Relaxed structures from a DFT study of SiHCl3 adsorbed on Rh(111)

They can include metastable forms and reference structures, such as a clean host or a free molecule. Learned potentials proposed many of the starting structures, and made any amorphous part.

A slab (Cl3HRh64Si), relaxed in rev-vdW-DF2 with the first 32 atoms held:
69
Lattice="10.7803 0 0 -5.3901 9.336 0 0 0 25" pbc="T T F"
Rh 0 1.556 6
Rh 2.695 1.556 6
Rh 5.39 1.556 6
Rh 8.085 1.556 6
Rh -1.347 3.89 6
Rh 1.347 3.89 6
Rh 4.043 3.89 6
Rh 6.738 3.89 6
Rh -2.695 6.224 6
Rh 0 6.224 6
Rh 2.695 6.224 6
Rh 5.39 6.224 6
Rh -4.043 8.558 6
Rh -1.348 8.558 6
Rh 1.348 8.558 6
Rh 4.043 8.558 6
Rh 1.347 0.778 8.2
Rh 4.043 0.778 8.2
Rh 6.738 0.778 8.2
Rh 9.433 0.778 8.2
Rh 0 3.112 8.2
Rh 2.695 3.112 8.2
Rh 5.39 3.112 8.2
Rh 8.085 3.112 8.2
Rh -1.347 5.446 8.2
Rh 1.347 5.446 8.2
Rh 4.043 5.446 8.2
Rh 6.738 5.446 8.2
Rh -2.695 7.78 8.2
Rh 0 7.78 8.2
Rh 2.695 7.78 8.2
Rh 5.39 7.78 8.2
Rh 2.688 0.003 10.362
Rh 5.385 0.003 10.36
Rh 8.079 0.003 10.361
Rh 10.775 0.003 10.362
Rh 1.341 2.338 10.365
Rh 4.037 2.338 10.362
Rh 6.732 2.339 10.366
Rh 9.426 2.339 10.363
Rh -0.008 4.672 10.363
Rh 2.69 4.671 10.362
Rh 5.388 4.673 10.379
Rh 8.076 4.673 10.379
Rh -1.355 7.005 10.367
Rh 1.342 7.006 10.361
Rh 4.039 7.004 10.366
Rh 6.732 7.002 10.379
Rh -0.008 1.562 12.531
Rh 2.686 1.562 12.532
Rh 5.376 1.554 12.525
Rh 8.082 1.553 12.525
Rh -1.344 3.888 12.527
Rh 1.339 3.894 12.531
Rh 4.022 3.888 12.526
Rh 0.001 6.228 12.525
Rh 2.677 6.228 12.525
Rh -4.051 8.577 12.526
Rh -1.353 8.571 12.525
Rh 1.338 8.563 12.531
Rh 4.03 8.572 12.525
Rh 6.73 3.882 12.557
Rh -2.692 6.235 12.558
Rh 5.37 6.236 12.561
Cl 6.718 3.522 15.491
Cl -2.377 6.412 15.484
Cl 5.057 6.426 15.471
Si 6.723 5.456 16.17
H 6.719 5.464 17.645

A slab (Cl3HRh64Si), relaxed in rev-vdW-DF2 with the first 32 atoms held:
69
Lattice="10.7803 0 0 -5.3901 9.336 0 0 0 25" pbc="T T F"
Rh 0 1.556 6
Rh 2.695 1.556 6
Rh 5.39 1.556 6
Rh 8.085 1.556 6
Rh -1.347 3.89 6
Rh 1.347 3.89 6
Rh 4.043 3.89 6
Rh 6.738 3.89 6
Rh -2.695 6.224 6
Rh 0 6.224 6
Rh 2.695 6.224 6
Rh 5.39 6.224 6
Rh -4.043 8.558 6
Rh -1.348 8.558 6
Rh 1.348 8.558 6
Rh 4.043 8.558 6
Rh 1.347 0.778 8.2
Rh 4.043 0.778 8.2
Rh 6.738 0.778 8.2
Rh 9.433 0.778 8.2
Rh 0 3.112 8.2
Rh 2.695 3.112 8.2
Rh 5.39 3.112 8.2
Rh 8.085 3.112 8.2
Rh -1.347 5.446 8.2
Rh 1.347 5.446 8.2
Rh 4.043 5.446 8.2
Rh 6.738 5.446 8.2
Rh -2.695 7.78 8.2
Rh 0 7.78 8.2
Rh 2.695 7.78 8.2
Rh 5.39 7.78 8.2
Rh 2.692 0.007 10.381
Rh 5.381 0.005 10.375
Rh 8.078 0.003 10.363
Rh 10.776 0.004 10.362
Rh 1.344 2.336 10.37
Rh 4.035 2.333 10.381
Rh 6.731 2.337 10.365
Rh 9.427 2.337 10.36
Rh -0.006 4.671 10.36
Rh 2.69 4.67 10.362
Rh 5.383 4.671 10.362
Rh 8.08 4.671 10.361
Rh -1.354 7.007 10.365
Rh 1.341 7.007 10.363
Rh 4.036 7.006 10.365
Rh 6.732 7.007 10.362
Rh -0.022 1.559 12.524
Rh 5.396 1.565 12.549
Rh 8.084 1.56 12.525
Rh -1.357 3.896 12.531
Rh 1.334 3.908 12.524
Rh 4.037 3.91 12.525
Rh 6.732 3.901 12.526
Rh -2.708 6.223 12.526
Rh -0.004 6.223 12.525
Rh 2.687 6.23 12.531
Rh 5.381 6.229 12.532
Rh -1.352 8.548 12.55
Rh -4.062 8.553 12.525
Rh 1.349 8.557 12.528
Rh 4.034 8.562 12.532
Rh 2.678 1.566 12.579
Cl 2.38 1.73 15.325
Cl 5.716 1.749 15.588
Cl -1.337 8.177 15.581
Si 4.008 0.795 16.181
H 3.876 0.87 17.65

A slab (Cl3HRh64Si), relaxed in rev-vdW-DF2 with the first 32 atoms held:
69
Lattice="10.7803 0 0 -5.3901 9.336 0 0 0 25" pbc="T T F"
Rh 0 1.556 6
Rh 2.695 1.556 6
Rh 5.39 1.556 6
Rh 8.085 1.556 6
Rh -1.347 3.89 6
Rh 1.347 3.89 6
Rh 4.043 3.89 6
Rh 6.738 3.89 6
Rh -2.695 6.224 6
Rh 0 6.224 6
Rh 2.695 6.224 6
Rh 5.39 6.224 6
Rh -4.043 8.558 6
Rh -1.348 8.558 6
Rh 1.348 8.558 6
Rh 4.043 8.558 6
Rh 1.347 0.778 8.2
Rh 4.043 0.778 8.2
Rh 6.738 0.778 8.2
Rh 9.433 0.778 8.2
Rh 0 3.112 8.2
Rh 2.695 3.112 8.2
Rh 5.39 3.112 8.2
Rh 8.085 3.112 8.2
Rh -1.347 5.446 8.2
Rh 1.347 5.446 8.2
Rh 4.043 5.446 8.2
Rh 6.738 5.446 8.2
Rh -2.695 7.78 8.2
Rh 0 7.78 8.2
Rh 2.695 7.78 8.2
Rh 5.39 7.78 8.2
Rh 5.376 -0.001 10.362
Rh 1.344 2.331 10.362
Rh 4.033 2.333 10.361
Rh 6.733 2.338 10.36
Rh 9.429 2.335 10.36
Rh -0.007 4.672 10.355
Rh 2.692 4.671 10.357
Rh 5.39 4.683 10.381
Rh 8.074 4.677 10.371
Rh -4.037 7 10.409
Rh -1.362 7.005 10.373
Rh 1.342 7.003 10.357
Rh 4.055 7.003 10.377
Rh -2.705 9.331 10.364
Rh 2.699 9.333 10.355
Rh 5.39 9.333 10.367
Rh 2.696 1.571 12.528
Rh 5.379 1.556 12.527
Rh 8.06 1.562 12.522
Rh -1.342 3.868 12.514
Rh 1.344 3.893 12.524
Rh 4.026 3.876 12.519
Rh 6.725 3.862 12.517
Rh 0.021 6.23 12.517
Rh 2.668 6.227 12.517
Rh -1.337 8.58 12.529
Rh 1.336 8.565 12.521
Rh 3.983 8.572 12.547
Rh -0.015 1.597 12.552
Rh 5.337 6.19 12.607
Rh -4.04 8.571 12.639
Rh -2.65 6.184 12.65
H 0.028 0.037 13.53
Si -3.691 7.498 14.606
Cl -2.224 5.951 15.107
Cl 5.312 6.352 15.11
Cl -3.45 8.747 16.245

A slab (Cl3HRh64Si), relaxed in rev-vdW-DF2 with the first 32 atoms held:
69
Lattice="10.7803 0 0 -5.3901 9.336 0 0 0 25" pbc="T T F"
Rh 0 1.556 6
Rh 2.695 1.556 6
Rh 5.39 1.556 6
Rh 8.085 1.556 6
Rh -1.347 3.89 6
Rh 1.347 3.89 6
Rh 4.043 3.89 6
Rh 6.738 3.89 6
Rh -2.695 6.224 6
Rh 0 6.224 6
Rh 2.695 6.224 6
Rh 5.39 6.224 6
Rh -4.043 8.558 6
Rh -1.348 8.558 6
Rh 1.348 8.558 6
Rh 4.043 8.558 6
Rh 1.347 0.778 8.2
Rh 4.043 0.778 8.2
Rh 6.738 0.778 8.2
Rh 9.433 0.778 8.2
Rh 0 3.112 8.2
Rh 2.695 3.112 8.2
Rh 5.39 3.112 8.2
Rh 8.085 3.112 8.2
Rh -1.347 5.446 8.2
Rh 1.347 5.446 8.2
Rh 4.043 5.446 8.2
Rh 6.738 5.446 8.2
Rh -2.695 7.78 8.2
Rh 0 7.78 8.2
Rh 2.695 7.78 8.2
Rh 5.39 7.78 8.2
Rh 2.698 0.002 10.369
Rh 5.386 0 10.384
Rh 1.348 2.334 10.356
Rh 4.042 2.33 10.366
Rh 6.729 2.332 10.359
Rh 9.429 2.337 10.358
Rh -2.696 4.677 10.362
Rh -0.006 4.671 10.359
Rh 2.688 4.675 10.357
Rh 5.384 4.67 10.358
Rh -4.037 7.006 10.361
Rh -1.342 7.008 10.392
Rh 1.325 7.01 10.409
Rh 4.032 7.005 10.357
Rh -5.388 9.333 10.361
Rh 2.681 9.334 10.374
Rh -0.008 1.554 12.524
Rh 2.653 1.584 12.549
Rh 5.4 1.606 12.544
Rh 8.086 1.571 12.515
Rh -1.365 3.871 12.514
Rh 1.355 3.879 12.512
Rh 4.038 3.91 12.526
Rh 6.731 3.897 12.524
Rh -2.736 6.214 12.537
Rh 2.722 6.214 12.524
Rh 5.385 6.227 12.522
Rh -4.07 8.557 12.53
Rh 4.054 8.562 12.52
Rh 0.011 6.175 12.629
Rh -1.372 8.543 12.639
Rh 1.391 8.573 12.605
H 3.985 0.786 13.523
Si -0.669 7.765 14.641
Cl -0.125 5.712 15.108
Cl 1.243 8.682 15.114
Cl -1.842 8.233 16.284
